Relaxed point defects in OsCa7Zn8C16O48 (R-3)

Each is one defect in a periodic cell, named by the atoms that it adds and removes. Nearby atoms may have rearranged, and its site needn't be the most stable one. Unless it was free, the lattice is the bulk crystal's, which may come from another functional.

O in place of one C atom (C15Ca7O49OsZn8, charge +2, atomic moments summing to 1.8 μB), loosely relaxed in r2SCAN:
80
Lattice="-4.795 -8.3052 0 -9.59 0 0 -4.795 -2.7684 -10.5583" pbc="T T T"
Ca -7.259 -6.858 -10.521
Os -4.833 -2.782 -10.549
O -8.558 -9.823 -9.397
O -13.781 -4.411 -9.401
C -16.816 -9.839 -9.258
O -6.554 -2.59 -9.335
C -11.905 -9.7 -9.191
O -16.2 -8.728 -9.223
O -11.182 -8.652 -9.169
O -13.815 -6.637 -9.171
C -14.452 -5.529 -9.192
O -10.887 -5.43 -9.153
O -8.839 -4.522 -9.177
O -13.182 -9.642 -9.126
O -9.07 -6.734 -9.056
C -9.605 -5.56 -9.101
O -6.125 -5.49 -9.053
O -11.429 -2.651 -9.145
Zn -14.371 -8.296 -7.936
Zn -11.985 -4.173 -7.892
Zn -7.209 -4.203 -7.887
Zn -9.654 -8.263 -7.824
O -10.196 -9.911 -6.759
O -12.602 -5.72 -6.756
O -5.51 -3.835 -6.765
O -13.114 -2.816 -6.828
C -9.569 -2.768 -6.755
C -4.81 -2.754 -6.798
O -14.863 -9.887 -6.72
O -7.944 -8.018 -6.743
O -12.736 -7.947 -6.711
O -15.497 -7.114 -6.685
O -10.742 -6.959 -6.672
C -7.188 -6.972 -6.712
C -12.024 -6.877 -6.732
O -10.34 -3.795 -6.716
O -8.287 -2.925 -6.739
O -7.699 -5.792 -6.631
Ca -9.577 -5.465 -5.292
Ca -4.828 -5.528 -5.263
Ca -11.957 -1.402 -5.317
Ca -7.254 -1.394 -5.288
O -3.65 -3.914 -3.958
C -9.621 -8.262 -3.883
O -10.908 -8.197 -3.883
O -8.913 -7.191 -3.891
O -11.465 -5.27 -3.932
C -11.967 -4.084 -3.884
O -6.425 -3.09 -3.871
O -4.244 -1.105 -3.921
O -6.092 -8.227 -3.78
O -13.678 -7.236 -3.782
C -7.159 -4.146 -3.782
O -8.438 -4.041 -3.835
O -11.188 -3.055 -3.838
C -14.394 -8.307 -3.738
O -6.596 -5.308 -3.709
O -9.024 -1.155 -3.713
Zn -11.939 -6.888 -2.762
Zn -7.274 -6.934 -2.712
Zn -4.785 -2.612 -2.734
Zn -9.578 -2.816 -2.613
O -4.623 -5.275 -1.923
O -10.363 -6.611 -1.454
O -12.991 -5.608 -1.482
O -3.042 -2.405 -1.487
O -7.728 -8.494 -1.422
O -8.33 -5.685 -1.399
C -9.618 -5.554 -1.439
O -10.159 -4.385 -1.394
O -7.969 -2.469 -1.375
O -6.017 -1.389 -1.437
O -5.077 -4.132 -1.326
C -7.292 -1.392 -1.324
C -2.381 -1.33 -1.327
O -12.672 -8.528 -1.109
O -5.566 -7.205 -1.082
O -10.68 -1.466 -1.032
Ca -9.582 -8.3 -0.008
Ca -7.142 -4.194 -0.024

O in place of one C atom (C15Ca7O49OsZn8, charge +4), loosely relaxed in r2SCAN:
80
Lattice="-4.795 -8.3052 0 -9.59 0 0 -4.795 -2.7684 -10.5583" pbc="T T T"
Os -14.396 -2.806 -10.55
Ca -7.255 -6.867 -10.525
O -8.56 -9.881 -9.393
O -13.882 -4.338 -9.417
O -6.499 -2.621 -9.359
C -16.797 -9.871 -9.258
O -16.197 -8.761 -9.275
C -11.849 -9.712 -9.207
O -11.107 -8.682 -9.225
O -13.832 -6.581 -9.196
C -14.513 -5.518 -9.198
O -13.117 -9.648 -9.129
O -9.099 -6.72 -9.111
C -9.639 -5.544 -9.103
O -10.924 -5.431 -9.139
O -8.883 -4.499 -9.133
O -11.416 -2.673 -9.098
O -6.169 -5.48 -9.03
Zn -14.342 -8.304 -7.917
Zn -7.25 -4.2 -7.852
Zn -9.655 -8.238 -7.813
Zn -11.944 -4.168 -7.821
O -10.204 -9.907 -6.772
O -7.918 -8.037 -6.822
C -7.179 -6.982 -6.759
O -12.609 -5.721 -6.759
O -5.529 -3.832 -6.765
O -13.128 -2.826 -6.8
C -4.824 -2.753 -6.794
O -14.857 -9.865 -6.741
O -12.713 -7.948 -6.747
O -15.486 -7.106 -6.726
C -12.013 -6.869 -6.749
O -10.732 -6.936 -6.688
O -10.349 -3.762 -6.657
O -8.289 -2.912 -6.742
C -9.568 -2.747 -6.747
O -7.705 -5.813 -6.65
Ca -16.727 -9.678 -5.342
Ca -4.841 -5.545 -5.275
Ca -9.562 -5.45 -5.318
Ca -7.273 -1.4 -5.298
O -8.925 -7.208 -3.954
C -9.62 -8.285 -3.903
O -10.903 -8.238 -3.888
O -11.453 -5.239 -3.931
O -3.676 -3.95 -3.86
O -4.218 -1.118 -3.908
O -6.083 -8.212 -3.769
C -11.984 -4.071 -3.844
C -7.157 -4.131 -3.757
O -8.434 -4.034 -3.838
O -6.434 -3.066 -3.81
O -11.244 -3.023 -3.8
C -14.388 -8.303 -3.713
O -13.665 -7.233 -3.747
O -6.585 -5.287 -3.688
O -9.02 -1.152 -3.678
Zn -11.891 -6.879 -2.828
Zn -7.332 -6.929 -2.781
Zn -4.779 -2.581 -2.733
Zn -9.581 -2.819 -2.629
O -4.616 -5.288 -1.929
O -10.367 -6.621 -1.496
O -12.988 -5.62 -1.515
C -9.624 -5.561 -1.47
O -7.697 -8.448 -1.41
O -8.335 -5.68 -1.421
O -10.175 -4.395 -1.429
O -5.066 -4.162 -1.381
O -3.078 -2.358 -1.441
O -6.024 -1.418 -1.42
O -7.986 -2.488 -1.349
C -7.29 -1.432 -1.285
C -2.385 -1.298 -1.307
O -5.482 -7.265 -1.081
O -12.659 -8.561 -0.994
O -10.681 -1.483 -1.02
Ca -9.58 -8.277 -0.001
Ca -7.167 -4.209 0.001

O in place of one C atom (C15Ca7O49OsZn8, charge -2, atomic moments summing to 1.9 μB), loosely relaxed in r2SCAN:
80
Lattice="-4.795 -8.3052 0 -9.59 0 0 -4.795 -2.7684 -10.5583" pbc="T T T"
Os -9.744 -11.022 -10.411
C -16.873 -9.706 -9.253
O -8.612 -9.636 -9.308
O -11.496 -2.539 -9.269
O -16.241 -8.6 -9.174
O -13.806 -4.382 -9.248
O -6.676 -2.585 -9.186
O -13.351 -9.714 -9.098
C -12.074 -9.708 -9.111
O -11.376 -8.641 -9.071
O -13.863 -6.614 -9.059
C -14.487 -5.519 -9.122
O -10.914 -5.454 -9.111
O -6.183 -5.454 -9.075
O -9.141 -6.805 -9.015
C -9.643 -5.602 -8.989
O -8.867 -4.582 -8.891
Zn -14.444 -8.276 -7.962
Zn -12.053 -4.186 -8.009
Zn -9.661 -8.356 -7.825
Zn -7.212 -4.227 -7.758
O -13.137 -2.794 -6.949
O -10.337 -3.823 -6.809
C -4.82 -2.801 -6.792
O -10.243 -9.971 -6.725
O -14.956 -9.904 -6.685
O -12.765 -7.987 -6.652
O -10.761 -7.005 -6.685
C -12.05 -6.916 -6.719
O -12.612 -5.756 -6.743
O -5.479 -3.898 -6.662
C -9.612 -2.768 -6.716
O -7.95 -8.056 -6.603
O -15.53 -7.068 -6.561
C -7.222 -6.983 -6.589
O -7.799 -5.828 -6.554
O -8.325 -2.881 -6.578
Ca -9.686 -5.503 -5.189
Ca -12.034 -1.512 -5.195
Ca -7.144 -1.358 -5.105
Ca -14.234 -5.552 -4.955
O -3.453 -3.569 -4.409
C -11.901 -4.133 -4.204
O -10.835 -3.421 -4.241
O -11.815 -5.408 -4.097
O -10.879 -7.879 -3.973
O -4.455 -1.1 -3.99
C -9.626 -8.18 -3.879
O -6.362 -3.256 -3.87
O -13.599 -7.482 -3.807
O -8.769 -7.223 -3.782
O -6.673 -5.473 -3.841
C -7.149 -4.278 -3.805
O -8.417 -4.113 -3.765
C -14.375 -8.488 -3.703
O -6.067 -8.353 -3.693
O -9.058 -1.368 -3.673
Zn -4.591 -2.908 -2.67
Zn -7.115 -6.974 -2.476
Zn -9.562 -2.944 -2.486
Zn -12.036 -6.858 -2.437
O -4.654 -5.028 -2.417
O -2.431 -2.404 -2.237
O -6.335 -1.05 -1.864
O -13.07 -5.419 -1.589
C -2.195 -1.362 -1.559
O -7.779 -8.673 -1.443
O -10.162 -4.47 -1.36
C -7.486 -1.276 -1.407
O -10.202 -6.693 -1.312
C -9.516 -5.599 -1.331
O -8.227 -5.619 -1.326
O -7.976 -2.442 -1.248
O -12.946 -8.453 -1.112
O -10.609 -1.391 -0.975
O -5.707 -6.97 -0.917
O -4.603 -2.783 -0.782
Ca -6.107 -4.473 -0.442
Ca -2.651 -3.915 -0.147
Ca -4.869 -0.509 -0.117

O in place of one C atom (C15Ca7O49OsZn8, charge -4), loosely relaxed in r2SCAN:
80
Lattice="-4.795 -8.3052 0 -9.59 0 0 -4.795 -2.7684 -10.5583" pbc="T T T"
Ca -11.955 -6.991 -10.493
Ca -7.255 -6.893 -10.537
Ca -9.535 -2.746 -10.476
O -8.453 -9.595 -9.587
O -13.739 -4.459 -9.469
O -6.56 -2.55 -9.451
C -16.778 -9.733 -9.367
C -11.831 -9.663 -9.291
O -13.096 -9.47 -9.347
O -16.05 -8.664 -9.343
O -9.201 -6.741 -9.285
O -13.885 -6.653 -9.174
C -14.459 -5.482 -9.218
C -9.662 -5.544 -9.171
O -8.874 -4.533 -9.173
O -11.432 -2.581 -9.245
O -11.058 -8.641 -9.147
O -10.944 -5.366 -9.122
O -6.152 -5.425 -9.064
Zn -14.36 -8.185 -7.918
Zn -9.63 -8.321 -7.73
Zn -7.194 -4.237 -7.75
Zn -11.804 -4.019 -7.737
O -13.192 -2.566 -7.227
O -14.9 -9.779 -7.086
O -7.956 -6.062 -6.96
O -12.55 -8.079 -6.875
O -12.693 -5.882 -6.858
C -4.82 -2.724 -6.921
O -10.36 -9.979 -6.759
O -7.867 -8.257 -6.786
C -7.268 -7.108 -6.772
C -11.969 -6.938 -6.813
O -5.301 -3.906 -6.775
O -10.679 -6.873 -6.719
O -15.586 -7.027 -6.584
O -8.038 -3.514 -6.296
O -11.163 -3.827 -6.019
O -14.453 -9.533 -5.7
Ca -9.491 -5.02 -5.48
Ca -11.738 -1.768 -5.461
Ca -7.521 -1.64 -5.387
Ca -14.335 -5.542 -5.287
O -8.931 -7.213 -3.984
O -4.2 -1.146 -3.962
O -10.901 -8.283 -3.894
C -9.609 -8.31 -3.943
O -6.633 -5.336 -3.868
O -3.618 -4.035 -3.887
O -13.695 -7.222 -3.786
O -6.419 -3.111 -3.795
O -11.357 -5.301 -3.722
C -7.166 -4.154 -3.742
C -11.918 -4.149 -3.712
C -14.386 -8.315 -3.606
O -6.077 -8.281 -3.618
O -8.429 -4.052 -3.573
O -11.257 -3.076 -3.451
O -8.947 -1.094 -3.393
Zn -7.288 -6.95 -2.765
Zn -11.955 -6.973 -2.702
Zn -4.737 -2.715 -2.721
Zn -9.563 -2.746 -2.442
O -13.053 -5.618 -1.494
O -5.335 -4.407 -1.456
O -7.769 -8.474 -1.435
O -10.278 -6.646 -1.449
O -8.268 -5.686 -1.433
C -9.556 -5.583 -1.404
C -4.743 -5.56 -1.395
O -5.88 -1.435 -1.4
O -10.092 -4.423 -1.254
O -7.846 -2.474 -1.295
O -3.18 -2.379 -1.349
C -7.167 -1.384 -1.305
C -2.432 -1.323 -1.313
O -12.531 -8.532 -1.182
O -5.468 -6.613 -1.202
O -10.756 -1.471 -1.079
Os -14.354 -8.31 -0.049

O in place of one C atom (C15Ca7O49OsZn8, charge -6), loosely relaxed in r2SCAN:
80
Lattice="-4.795 -8.3052 0 -9.59 0 0 -4.795 -2.7684 -10.5583" pbc="T T T"
Ca -14.363 -10.752 -10.523
O -8.471 -9.606 -9.542
O -13.731 -4.458 -9.4
O -6.469 -2.57 -9.351
C -16.798 -9.736 -9.301
O -9.094 -6.704 -9.305
C -9.668 -5.547 -9.263
O -8.965 -4.471 -9.281
O -16.09 -8.666 -9.218
O -10.961 -5.479 -9.219
O -11.443 -2.584 -9.218
C -11.779 -9.701 -9.143
O -11.05 -8.633 -9.123
C -14.457 -5.482 -9.147
O -13.036 -9.595 -9.03
O -13.874 -6.633 -9.031
O -6.155 -5.43 -9.045
Zn -14.327 -8.2 -7.9
Zn -7.254 -4.183 -7.88
Zn -11.839 -4.083 -7.851
Zn -9.594 -8.283 -7.788
O -13.226 -2.586 -7.211
O -14.942 -9.717 -7.011
O -7.94 -6.032 -6.952
C -4.85 -2.72 -6.876
O -7.872 -8.231 -6.779
O -12.535 -8.066 -6.776
C -7.265 -7.083 -6.753
C -11.944 -6.93 -6.782
O -10.656 -6.857 -6.754
O -12.671 -5.875 -6.824
O -10.365 -9.954 -6.727
O -5.343 -3.892 -6.693
O -15.588 -7.014 -6.538
O -8.085 -3.441 -6.439
O -11.144 -3.806 -6.163
O -14.491 -9.514 -5.624
Ca -9.495 -4.977 -5.548
Ca -11.777 -1.798 -5.482
Ca -7.558 -1.663 -5.358
Ca -14.298 -5.572 -5.256
O -8.949 -7.254 -4.192
C -9.628 -8.344 -4.065
O -10.917 -8.315 -4.024
O -6.647 -5.303 -4.019
O -4.202 -1.17 -3.978
O -11.444 -5.319 -3.915
C -7.141 -4.118 -3.853
O -3.651 -3.984 -3.919
C -11.948 -4.149 -3.802
O -8.403 -3.95 -3.753
O -6.364 -3.091 -3.823
O -13.689 -7.25 -3.711
C -14.411 -8.325 -3.522
O -6.104 -8.251 -3.547
O -11.233 -3.115 -3.548
O -9.011 -1.127 -3.317
Zn -7.42 -6.948 -2.854
Zn -11.858 -6.928 -2.706
Zn -4.753 -2.7 -2.645
Zn -9.549 -2.887 -2.399
O -8.18 -5.684 -1.671
O -10.309 -6.655 -1.565
O -13.057 -5.579 -1.491
O -7.787 -8.521 -1.37
C -4.748 -5.552 -1.358
O -5.377 -4.419 -1.447
O -3.128 -2.442 -1.385
O -5.844 -1.376 -1.413
O -7.781 -2.477 -1.27
C -7.13 -1.374 -1.282
C -2.428 -1.354 -1.277
O -10 -4.354 -1.179
O -12.526 -8.538 -1.147
O -5.432 -6.618 -1.124
C -9.45 -5.677 -0.997
O -10.751 -1.487 -1.036
Ca -7.39 -4.408 -0.038
Ca -11.913 -4.176 -0.038
Os -9.566 -0.019 -0.019

O in place of one C atom (C15Ca7O49OsZn8, charge +1, atomic moments summing to 1 μB), loosely relaxed in r2SCAN:
80
Lattice="-4.795 -8.3052 0 -9.59 0 0 -4.795 -2.7684 -10.5583" pbc="T T T"
O -8.554 -9.707 -9.367
O -13.775 -4.375 -9.377
O -6.557 -2.579 -9.316
C -16.833 -9.78 -9.22
C -11.927 -9.702 -9.169
O -16.168 -8.686 -9.167
O -13.79 -6.613 -9.203
C -14.438 -5.508 -9.235
O -8.845 -4.499 -9.163
O -13.207 -9.658 -9.127
O -11.226 -8.641 -9.11
C -9.605 -5.539 -9.087
O -6.122 -5.486 -9.14
O -10.887 -5.409 -9.146
O -11.457 -2.607 -9.142
O -9.074 -6.711 -9.036
Zn -14.385 -8.29 -7.966
Zn -9.634 -8.291 -7.86
Zn -12.002 -4.159 -7.914
Zn -7.189 -4.198 -7.936
O -12.595 -5.726 -6.762
O -5.505 -3.841 -6.779
O -13.109 -2.819 -6.813
C -4.806 -2.761 -6.793
O -14.868 -9.898 -6.701
O -10.187 -9.916 -6.741
O -12.754 -7.952 -6.727
O -7.95 -8 -6.719
O -15.497 -7.103 -6.701
O -10.748 -6.99 -6.671
C -7.187 -6.959 -6.724
C -12.029 -6.888 -6.74
O -7.695 -5.777 -6.669
O -10.327 -3.812 -6.717
O -8.279 -2.922 -6.736
C -9.564 -2.776 -6.744
Ca -12.038 -9.682 -5.277
Ca -9.557 -5.509 -5.29
Ca -4.822 -5.532 -5.258
Ca -11.972 -1.396 -5.291
O -11.446 -5.277 -3.961
O -3.63 -3.919 -4.009
O -8.878 -7.227 -3.853
C -11.95 -4.092 -3.912
O -6.429 -3.115 -3.897
O -4.263 -1.141 -3.882
C -14.381 -8.322 -3.765
C -9.608 -8.282 -3.836
O -10.898 -8.192 -3.834
O -6.078 -8.223 -3.784
O -13.649 -7.268 -3.848
O -6.63 -5.332 -3.756
C -7.177 -4.161 -3.808
O -8.455 -4.04 -3.845
O -11.176 -3.059 -3.849
O -9.026 -1.178 -3.729
Zn -11.94 -6.869 -2.732
Zn -4.779 -2.703 -2.709
Zn -7.204 -6.934 -2.615
Zn -9.589 -2.807 -2.595
O -4.627 -5.383 -1.946
O -12.952 -5.696 -1.48
O -3.02 -2.413 -1.481
O -7.79 -8.503 -1.41
O -10.331 -6.6 -1.42
O -8.315 -5.638 -1.396
C -9.605 -5.533 -1.424
O -10.171 -4.376 -1.393
O -7.992 -2.482 -1.355
O -6.034 -1.423 -1.405
O -5.055 -4.179 -1.338
C -7.31 -1.405 -1.304
C -2.386 -1.317 -1.348
O -12.679 -8.534 -1.107
O -10.675 -1.395 -1.127
O -5.666 -7.064 -1.017
Ca -7.059 -4.208 -0.05
Os -4.845 -8.272 -0.022
Ca -2.529 -4.15 -0.012
Ca -4.828 -0.005 -0.003

O in place of one C atom (C15Ca7O49OsZn8, charge -3, atomic moments summing to 0.9 μB), loosely relaxed in r2SCAN:
80
Lattice="-4.795 -8.3052 0 -9.59 0 0 -4.795 -2.7684 -10.5583" pbc="T T T"
Os -4.971 -2.744 -10.418
C -16.875 -9.678 -9.255
O -8.593 -9.575 -9.347
O -11.5 -2.521 -9.274
O -16.21 -8.583 -9.157
O -13.785 -4.441 -9.229
O -6.681 -2.599 -9.161
O -13.365 -9.739 -9.092
C -12.084 -9.732 -9.087
C -14.463 -5.559 -9.113
O -10.908 -5.453 -9.098
O -6.166 -5.49 -9.063
O -11.399 -8.656 -9.013
O -9.134 -6.795 -9.005
O -13.859 -6.67 -9.047
C -9.639 -5.593 -8.986
O -8.862 -4.57 -8.893
Zn -14.447 -8.305 -7.966
Zn -12.058 -4.185 -8.032
Zn -9.656 -8.363 -7.848
Zn -7.197 -4.226 -7.785
O -13.131 -2.779 -6.982
O -10.332 -3.833 -6.803
C -4.811 -2.797 -6.813
O -10.238 -9.972 -6.731
O -14.955 -9.914 -6.671
O -10.762 -7.008 -6.681
C -12.051 -6.919 -6.707
O -12.617 -5.761 -6.737
O -5.462 -3.899 -6.675
C -9.608 -2.778 -6.703
O -12.767 -7.99 -6.622
O -7.951 -8.049 -6.59
C -7.218 -6.978 -6.578
O -7.791 -5.819 -6.552
O -8.321 -2.886 -6.562
O -15.528 -7.069 -6.541
Ca -9.674 -5.516 -5.171
Ca -2.447 -1.512 -5.186
Ca -7.115 -1.359 -5.086
Ca -14.238 -5.543 -4.943
O -3.433 -3.57 -4.466
C -11.893 -4.132 -4.223
O -10.826 -3.421 -4.243
O -11.808 -5.405 -4.095
O -10.867 -7.851 -3.979
O -4.483 -1.107 -4.014
C -9.621 -8.176 -3.878
O -6.354 -3.274 -3.886
O -13.598 -7.467 -3.794
O -8.747 -7.241 -3.763
O -6.685 -5.487 -3.843
C -7.15 -4.29 -3.804
C -14.368 -8.483 -3.715
O -6.056 -8.353 -3.729
O -8.416 -4.109 -3.75
O -9.04 -1.359 -3.687
Zn -4.595 -2.869 -2.647
O -4.62 -4.965 -2.474
Zn -9.565 -2.918 -2.46
Zn -7.05 -6.977 -2.392
Zn -12.072 -6.864 -2.398
O -2.485 -2.392 -2.305
O -6.322 -1.056 -1.883
O -13.065 -5.37 -1.618
C -2.226 -1.369 -1.592
O -10.21 -4.457 -1.368
C -7.481 -1.268 -1.424
O -3.025 -0.382 -1.436
O -10.248 -6.681 -1.303
C -9.557 -5.585 -1.326
O -8.278 -5.608 -1.312
O -7.968 -2.436 -1.265
O -12.958 -8.465 -1.126
O -10.643 -1.417 -1.022
O -5.763 -6.863 -0.919
O -4.598 -2.783 -0.757
Ca -6.02 -4.6 -0.444
Ca -2.65 -3.883 -0.141
Ca -4.889 -0.503 -0.114

Ca in place of one O atom (C16Ca8O47OsZn8, charge +2), loosely relaxed in r2SCAN:
80
Lattice="-4.795 -8.3052 0 -9.59 0 0 -4.795 -2.7684 -10.5583" pbc="T T T"
Ca -11.971 -7.056 -10.471
Ca -7.323 -6.849 -10.48
Ca -9.513 -2.78 -10.55
O -13.846 -4.403 -9.36
C -16.817 -9.761 -9.189
O -8.522 -9.715 -9.245
O -13.241 -9.533 -9.18
O -16.153 -8.655 -9.167
O -11.412 -2.586 -9.184
C -11.971 -9.639 -9.084
O -13.838 -6.616 -9.085
C -14.498 -5.51 -9.113
O -10.934 -5.434 -9.106
O -6.589 -2.501 -9.126
O -11.256 -8.587 -8.967
O -9.089 -6.67 -9.046
C -9.647 -5.509 -9.03
O -8.934 -4.442 -9.008
O -6.168 -5.51 -8.939
Zn -12.114 -4.175 -8.114
Zn -9.529 -8.394 -8.012
Zn -14.504 -8.245 -7.999
Zn -7.178 -4.105 -7.891
O -8.232 -2.634 -6.855
O -15.008 -9.868 -6.829
C -9.517 -2.636 -6.774
C -12.122 -6.968 -6.708
O -12.427 -5.72 -6.74
O -5.437 -3.858 -6.704
O -12.955 -3.005 -6.721
C -4.65 -2.85 -6.708
O -9.897 -9.948 -6.618
O -13.044 -7.862 -6.59
O -8.151 -7.795 -6.643
O -10.895 -7.356 -6.637
O -15.635 -7.088 -6.591
C -7.293 -6.817 -6.645
O -7.735 -5.613 -6.58
O -10.133 -3.746 -6.413
Ca -11.782 -9.493 -5.423
Ca -9.714 -5.93 -5.37
Ca -7.409 -9.528 -5.339
Ca -14.31 -5.652 -5.31
Zn -9.662 -3.047 -4.575
O -8.494 -4.401 -3.976
O -6.642 -3.147 -3.958
O -8.936 -1.294 -4.01
O -8.702 -7.398 -3.851
O -11.5 -5.233 -3.932
C -7.202 -4.299 -3.886
C -14.334 -8.419 -3.845
O -10.82 -8.094 -3.81
O -13.607 -7.376 -3.782
C -12.111 -4.122 -3.828
O -3.793 -4.046 -3.788
O -11.425 -2.986 -3.801
C -9.556 -8.352 -3.728
O -6.01 -8.394 -3.745
O -6.515 -5.37 -3.729
O -4.332 -1.263 -3.691
Zn -5.074 -2.829 -2.686
Zn -12.004 -6.994 -2.49
Zn -7.189 -6.879 -2.533
Ca -9.884 -2.313 -1.938
O -10.299 -6.661 -1.466
O -5.971 -1.329 -1.456
O -13.061 -5.659 -1.407
O -8.366 -5.558 -1.436
C -9.65 -5.544 -1.408
C -4.736 -5.513 -1.303
O -10.274 -4.432 -1.278
O -5.241 -4.308 -1.31
C -7.243 -1.408 -1.289
O -12.77 -8.616 -1.245
O -7.588 -8.266 -1.218
O -7.799 -2.549 -1.222
O -5.545 -6.507 -1.103
O -2.238 -2.046 -0.897
C -1.848 -0.795 -0.84
Os -0.232 -0.019 -0.02

Ca in place of one O atom (C16Ca8O47OsZn8, charge +4, atomic moments summing to 1.9 μB), loosely relaxed in r2SCAN:
80
Lattice="-4.795 -8.3052 0 -9.59 0 0 -4.795 -2.7684 -10.5583" pbc="T T T"
Os -9.757 -11.045 -10.52
Ca -9.532 -2.788 -10.536
Ca -11.994 -6.993 -10.426
Ca -7.292 -6.878 -10.434
O -13.943 -4.279 -9.459
O -8.522 -9.694 -9.29
C -16.803 -9.772 -9.192
O -13.216 -9.525 -9.2
O -16.137 -8.672 -9.16
O -6.582 -2.517 -9.229
C -11.953 -9.625 -9.134
O -9.114 -6.69 -9.081
O -13.846 -6.484 -9.077
C -14.552 -5.432 -9.131
O -10.923 -5.398 -9.051
O -8.883 -4.468 -9.069
O -11.43 -2.602 -9.146
O -11.215 -8.601 -9.028
C -9.636 -5.512 -9.042
O -6.203 -5.447 -8.914
Zn -9.553 -8.363 -7.971
Zn -14.515 -8.199 -7.988
Zn -11.854 -4.127 -7.827
Zn -7.207 -4.11 -7.813
O -15.01 -9.865 -6.854
C -9.51 -2.62 -6.859
O -8.226 -2.615 -6.902
O -13.024 -7.874 -6.66
O -8.135 -7.797 -6.667
O -10.891 -7.311 -6.653
C -12.126 -6.952 -6.716
O -12.463 -5.711 -6.69
O -5.424 -3.847 -6.732
O -12.957 -2.955 -6.659
C -4.654 -2.827 -6.702
O -9.926 -9.932 -6.635
O -15.627 -7.065 -6.607
C -7.291 -6.812 -6.646
O -10.124 -3.775 -6.576
O -7.748 -5.615 -6.544
Ca -11.804 -9.468 -5.419
Ca -7.441 -9.474 -5.274
Ca -9.704 -5.963 -5.307
Ca -14.361 -5.627 -5.286
Zn -9.721 -3.025 -4.744
O -8.973 -1.302 -4.056
O -8.677 -7.466 -3.879
O -11.508 -5.252 -3.908
O -8.591 -4.328 -3.921
C -7.283 -4.268 -3.871
O -6.702 -3.127 -3.945
O -11.449 -3.009 -3.884
C -14.337 -8.421 -3.838
O -10.811 -8.113 -3.813
O -13.596 -7.386 -3.791
C -12.137 -4.144 -3.835
C -9.559 -8.396 -3.709
O -6.009 -8.383 -3.667
O -6.61 -5.349 -3.747
O -3.813 -4.079 -3.741
O -4.343 -1.303 -3.609
Zn -5.137 -2.867 -2.7
Zn -11.961 -6.919 -2.571
Zn -7.214 -6.886 -2.588
Ca -9.838 -2.57 -2.137
O -10.25 -6.725 -1.512
O -13.038 -5.642 -1.402
C -9.6 -5.619 -1.379
O -8.312 -5.611 -1.404
O -6.028 -1.329 -1.423
C -4.704 -5.552 -1.291
O -5.313 -4.422 -1.332
O -7.534 -8.326 -1.234
O -10.231 -4.52 -1.182
C -7.288 -1.367 -1.227
O -12.781 -8.54 -1.133
O -5.447 -6.64 -1.081
O -7.887 -2.48 -1.149
O -2.03 -2.072 -0.893
C -1.815 -0.82 -0.885

Ca in place of one O atom (C16Ca8O47OsZn8, charge -2), loosely relaxed in r2SCAN:
80
Lattice="-4.795 -8.3052 0 -9.59 0 0 -4.795 -2.7684 -10.5583" pbc="T T T"
Os -4.789 -2.816 -10.318
Ca -10.056 -2.857 -10.198
O -6.746 -2.522 -9.43
C -12.09 -9.662 -9.283
O -11.402 -8.577 -9.308
O -10.894 -5.276 -9.335
O -8.516 -9.574 -9.208
O -9.088 -6.64 -9.242
C -9.621 -5.486 -9.172
O -13.755 -4.488 -9.212
O -13.377 -9.618 -9.123
C -14.462 -5.578 -9.105
O -6.145 -5.572 -9.149
O -16.082 -8.658 -9.02
O -13.796 -6.679 -8.997
O -8.908 -4.425 -9.002
C -16.849 -9.684 -8.906
O -11.505 -2.48 -8.549
Zn -9.722 -8.286 -8.062
Zn -7.246 -4.182 -8.023
Zn -12.172 -4.208 -7.902
Zn -14.375 -8.276 -7.842
O -10.745 -6.787 -7.142
O -10.372 -9.938 -7.029
O -5.628 -3.867 -6.994
C -4.968 -2.759 -6.956
C -11.99 -6.826 -6.857
O -7.953 -8.031 -6.829
O -3.707 -2.843 -6.766
O -12.642 -7.916 -6.736
C -7.245 -6.964 -6.72
O -7.806 -5.796 -6.663
O -8.337 -2.932 -6.676
O -15.545 -7.029 -6.629
O -12.586 -5.684 -6.645
C -9.585 -2.691 -6.572
O -14.803 -9.779 -6.544
O -10.458 -3.638 -6.391
Ca -11.944 -9.663 -5.291
Ca -9.7 -5.523 -5.279
Ca -4.919 -5.321 -5.284
Ca -11.918 -1.8 -5.245
O -10.609 -7.769 -4.83
C -9.377 -8.125 -4.668
O -9.113 -9.38 -4.614
O -6.463 -3.404 -4.47
O -8.575 -7.219 -4.16
O -13.928 -7.247 -4.057
O -13.017 -3.992 -4.108
C -14.533 -8.381 -3.96
C -7.194 -4.319 -3.963
O -9.074 -1.177 -3.987
O -6.218 -8.425 -3.822
O -8.458 -4.16 -3.774
O -6.594 -5.441 -3.686
C -11.814 -4.187 -3.703
O -11.313 -5.356 -3.593
O -11.095 -3.119 -3.483
Zn -12.33 -7.319 -2.723
Zn -7.057 -7.054 -2.567
Ca -9.891 -8.544 -2.531
Zn -9.417 -2.652 -2.494
Zn -4.874 -2.922 -2.329
O -7.763 -2.116 -1.602
O -13.097 -5.812 -1.507
O -7.812 -8.62 -1.372
O -8.132 -5.759 -1.4
C -7.1 -0.915 -1.374
C -4.775 -5.782 -1.285
O -5.455 -6.887 -1.215
O -10.197 -6.582 -1.161
C -9.392 -5.584 -1.241
O -5.367 -4.662 -1.154
C -2.297 -1.384 -1.161
O -9.824 -4.369 -1.093
O -10.579 -1.333 -1.135
O -2.869 -2.495 -1.007
O -7.621 -0.222 -0.355
Ca -7.337 -3.91 -0.168
Ca -11.955 -4.42 -0.05
